Relaxed structures from a DFT study of C on Si's site next to interstitial H in SiO2 (P3221)

They can include metastable forms, forms that only their symmetry keeps from distorting, and reference structures, such as a clean host or a free molecule. Many lattices were held, and may come from another functional. Learned potentials proposed many of the starting structures, and made any amorphous part.

A supercell with the defect (1 C, 1 H, 48 O and 23 Si atoms, charge +1), relaxed in r2SCAN:
73
Lattice="0 -8.5203 -5.416 0 8.5203 -5.416 9.8384 0 -5.416" pbc="T T T"
O 8.114 0.634 -13.853
O 6.168 -1.043 -13.304
O 8.658 3.137 -13.278
Si 7.18 0.042 -12.673
Si 9.718 -4.277 -12.583
Si 9.695 4.181 -12.619
O 8.723 -3.165 -11.972
O 6.305 1.209 -11.99
O 8.935 5.276 -11.724
O 8.14 -0.635 -11.556
O 3.208 -0.617 -11.5
O 5.75 3.73 -11.54
Si 8.653 -1.994 -10.86
Si 6.316 2.371 -10.87
Si 3.733 -1.965 -10.814
Si 8.692 6.526 -10.736
O 7.729 -5.978 -10.255
O 7.808 2.563 -10.272
O 5.218 -1.706 -10.242
O 2.796 2.402 -10.183
O 7.558 6.103 -9.67
O 7.683 -2.437 -9.649
O 2.763 -2.337 -9.561
O 0.318 1.772 -9.61
O 5.363 1.969 -9.637
Si 6.202 -2.211 -9.068
Si 8.741 1.994 -9.077
Si 8.665 -6.496 -9.043
Si 3.866 2.014 -9.043
Si 6.098 6.346 -9.035
Si 1.319 -2.188 -8.902
O 3.561 0.523 -8.462
O 5.662 -3.592 -8.449
O 8.156 0.631 -8.445
O 5.546 4.98 -8.385
O 0.857 -3.573 -8.258
H 4.369 0.042 -8.228
O 3.835 -5.395 -7.918
O 6.219 -1.07 -7.908
O 3.778 3.113 -7.859
O 8.864 3.103 -7.913
O 1.413 -1.102 -7.61
Si 4.766 -4.242 -7.28
Si 7.261 -0.002 -7.257
Si 4.694 4.269 -7.203
C 1.942 -0.33 -6.746
O 1.34 -7.373 -6.586
O 3.785 -3.109 -6.64
O 1.385 0.808 -6.565
O 6.333 1.121 -6.57
O 3.733 5.343 -6.465
O 0.907 3.361 -6.282
O 8.226 -0.704 -6.17
O 5.7 3.636 -6.104
O 0.807 -4.883 -5.996
O 2.947 -0.662 -6.012
Si 1.316 -6.289 -5.381
Si 3.664 -2.089 -5.414
Si 1.388 2.097 -5.448
Si 6.258 2.277 -5.442
O 2.85 2.356 -4.87
O 0.29 -1.732 -4.825
O 5.086 -1.677 -4.808
O 0.227 6.897 -4.52
O 2.68 -2.584 -4.26
O 0.363 1.662 -4.296
O 5.299 1.761 -4.239
Si 1.228 -2.263 -3.613
Si 3.824 1.962 -3.627
O 0.674 -3.623 -2.976
O 3.254 0.607 -2.974
O 1.342 -1.124 -2.48
Si 2.282 0.013 -1.824

A supercell with the defect (1 C, 1 H, 48 O and 23 Si atoms, charge +1), relaxed in HSE06:
73
Lattice="0 -8.5203 -5.416 0 8.5203 -5.416 9.8384 0 -5.416" pbc="T T T"
O 8.12 0.644 -13.84
O 6.174 -1.032 -13.317
O 8.671 3.143 -13.284
Si 7.186 0.04 -12.673
Si 9.729 -4.279 -12.582
Si 9.701 4.181 -12.615
O 8.73 -3.18 -11.964
O 6.316 1.198 -11.978
O 8.939 5.261 -11.71
O 8.141 -0.654 -11.568
O 3.216 -0.634 -11.514
O 5.751 3.716 -11.549
Si 8.647 -2.006 -10.862
Si 6.311 2.365 -10.869
Si 3.731 -1.973 -10.812
Si 8.686 6.516 -10.737
O 7.792 2.565 -10.258
O 7.719 -5.976 -10.239
O 5.205 -1.705 -10.226
O 2.783 2.399 -10.169
O 7.669 -2.443 -9.662
O 7.537 6.106 -9.689
O 2.746 -2.334 -9.573
O 0.306 1.767 -9.621
O 5.349 1.968 -9.648
Si 6.2 -2.206 -9.065
Si 8.739 2.001 -9.079
Si 8.664 -6.492 -9.04
Si 3.862 2.021 -9.04
Si 6.089 6.355 -9.039
Si 1.313 -2.183 -8.9
O 5.667 -3.579 -8.435
O 3.57 0.538 -8.442
O 8.165 0.644 -8.434
O 5.547 4.996 -8.376
O 0.87 -3.56 -8.238
H 4.382 0.062 -8.228
O 3.84 -5.382 -7.93
O 6.234 -1.061 -7.916
O 3.785 3.127 -7.866
O 8.88 3.113 -7.926
O 1.415 -1.079 -7.629
Si 4.771 -4.242 -7.28
Si 7.275 -0.003 -7.257
Si 4.704 4.269 -7.203
C 1.943 -0.329 -6.754
O 1.353 -7.386 -6.574
O 3.792 -3.116 -6.632
O 1.396 0.805 -6.562
O 6.35 1.108 -6.556
O 3.747 5.329 -6.448
O 0.913 3.355 -6.29
O 8.238 -0.721 -6.184
O 5.714 3.622 -6.122
O 0.81 -4.899 -6.002
O 2.936 -0.678 -6.024
Si 1.383 2.095 -5.452
Si 1.313 -6.299 -5.379
Si 3.654 -2.094 -5.416
Si 6.259 2.271 -5.442
O 2.835 2.356 -4.859
O 0.274 -1.736 -4.816
O 5.065 -1.674 -4.798
O 0.208 6.885 -4.507
O 2.663 -2.591 -4.274
O 0.348 1.663 -4.314
O 5.285 1.766 -4.253
Si 1.223 -2.258 -3.614
Si 3.821 1.971 -3.629
O 0.676 -3.607 -2.959
O 3.262 0.622 -2.963
O 1.356 -1.112 -2.497
Si 2.294 0.012 -1.826

A supercell with the defect (1 C, 1 H, 48 O and 23 Si atoms, charge +1), relaxed in PBEsol:
73
Lattice="0 -8.5203 -5.416 0 8.5203 -5.416 9.8384 0 -5.416" pbc="T T T"
O 8.101 0.609 -13.88
O 6.138 -1.054 -13.284
O 8.642 3.113 -13.256
Si 7.167 0.043 -12.676
Si 9.714 -4.278 -12.573
Si 9.684 4.178 -12.621
O 8.702 -3.162 -11.973
O 6.291 1.228 -12.007
O 8.913 5.281 -11.734
O 3.2 -0.593 -11.48
O 8.135 -0.616 -11.545
O 5.748 3.756 -11.514
Si 8.654 -1.984 -10.855
Si 6.323 2.381 -10.866
Si 3.73 -1.964 -10.823
Si 8.689 6.533 -10.735
O 7.747 -5.959 -10.27
O 5.236 -1.713 -10.278
O 7.829 2.58 -10.284
O 2.815 2.386 -10.185
O 2.78 -2.356 -9.552
O 7.702 -2.428 -9.618
O 0.331 1.758 -9.597
O 5.39 1.956 -9.615
O 7.572 6.098 -9.644
Si 6.198 -2.21 -9.072
Si 8.748 1.99 -9.078
Si 8.665 -6.506 -9.045
Si 3.88 1.986 -9.031
Si 6.094 6.342 -9.034
Si 1.323 -2.19 -8.905
O 5.662 -3.603 -8.456
O 3.585 0.483 -8.453
O 8.155 0.61 -8.469
O 5.534 4.959 -8.407
O 0.849 -3.583 -8.268
H 4.416 0.009 -8.226
O 3.826 -5.41 -7.896
O 6.172 -1.052 -7.913
O 8.856 3.085 -7.889
O 3.765 3.085 -7.835
O 1.415 -1.101 -7.611
Si 4.76 -4.241 -7.274
Si 7.244 0.007 -7.267
Si 4.68 4.266 -7.205
C 1.948 -0.318 -6.752
O 3.763 -3.099 -6.654
O 1.324 -7.354 -6.606
O 1.388 0.828 -6.588
O 6.317 1.151 -6.596
O 3.7 5.353 -6.494
O 0.92 3.386 -6.275
O 8.205 -0.692 -6.165
O 5.695 3.67 -6.081
O 0.817 -4.86 -5.973
O 2.94 -0.647 -5.994
Si 1.4 2.108 -5.45
Si 1.322 -6.285 -5.377
Si 3.664 -2.083 -5.413
Si 6.261 2.293 -5.442
O 2.874 2.374 -4.881
O 0.308 -1.715 -4.843
O 5.102 -1.663 -4.827
O 0.241 6.913 -4.538
O 0.382 1.653 -4.287
O 2.696 -2.593 -4.239
O 5.32 1.751 -4.225
Si 1.226 -2.266 -3.613
Si 3.833 1.955 -3.624
O 0.654 -3.64 -3.003
O 3.251 0.584 -2.994
O 1.321 -1.136 -2.459
Si 2.272 0.016 -1.825

A supercell with the defect (1 C, 1 H, 48 O and 23 Si atoms, charge +1), relaxed in RPBE:
73
Lattice="0 -8.5203 -5.416 0 8.5203 -5.416 9.8384 0 -5.416" pbc="T T T"
O 8.126 0.587 -13.866
O 6.145 -1.07 -13.27
O 8.634 3.112 -13.262
Si 7.168 0.04 -12.662
Si 9.696 -4.272 -12.589
Si 9.677 4.185 -12.628
O 8.696 -3.128 -12.008
O 6.27 1.233 -12.021
O 8.884 5.32 -11.792
O 3.216 -0.573 -11.465
O 8.125 -0.593 -11.499
O 5.749 3.774 -11.505
Si 6.322 2.385 -10.869
Si 3.749 -1.955 -10.818
Si 8.657 -1.983 -10.848
Si 8.699 6.547 -10.744
O 7.763 -5.988 -10.286
O 5.262 -1.702 -10.273
O 7.839 2.58 -10.301
O 2.831 2.442 -10.219
O 7.719 -2.48 -9.612
O 0.359 1.751 -9.583
O 5.398 1.955 -9.606
O 7.6 6.081 -9.638
O 2.806 -2.365 -9.536
Si 6.212 -2.242 -9.065
Si 8.737 1.984 -9.073
Si 8.679 -6.522 -9.045
Si 3.872 2.008 -9.048
Si 6.112 6.334 -9.037
Si 1.333 -2.202 -8.913
O 5.648 -3.646 -8.484
O 3.538 0.494 -8.501
O 8.138 0.596 -8.474
O 5.546 4.94 -8.424
O 0.847 -3.611 -8.303
H 4.353 0.025 -8.246
O 3.799 -5.429 -7.868
O 6.196 -1.113 -7.873
O 8.812 3.088 -7.881
O 3.752 3.087 -7.827
O 1.384 -1.11 -7.599
Si 4.748 -4.248 -7.273
Si 7.235 -0.001 -7.255
Si 4.686 4.268 -7.207
C 1.929 -0.31 -6.751
O 3.756 -3.088 -6.662
O 1.318 -7.347 -6.614
O 1.359 0.839 -6.59
O 6.277 1.14 -6.605
O 3.705 5.366 -6.501
O 0.894 3.418 -6.231
O 8.215 -0.641 -6.125
O 5.709 3.679 -6.078
O 0.796 -4.843 -5.974
O 2.948 -0.621 -6.005
Si 1.325 -6.269 -5.385
Si 3.679 -2.067 -5.416
Si 1.39 2.122 -5.433
Si 6.26 2.286 -5.443
O 2.877 2.389 -4.882
O 0.316 -1.717 -4.831
O 5.128 -1.648 -4.839
O 0.272 6.912 -4.566
O 0.39 1.648 -4.255
O 2.721 -2.579 -4.228
O 5.325 1.751 -4.21
Si 1.24 -2.276 -3.603
Si 3.827 1.949 -3.617
O 0.689 -3.674 -3.011
O 3.244 0.56 -3.01
O 1.312 -1.158 -2.426
Si 2.271 0.01 -1.818
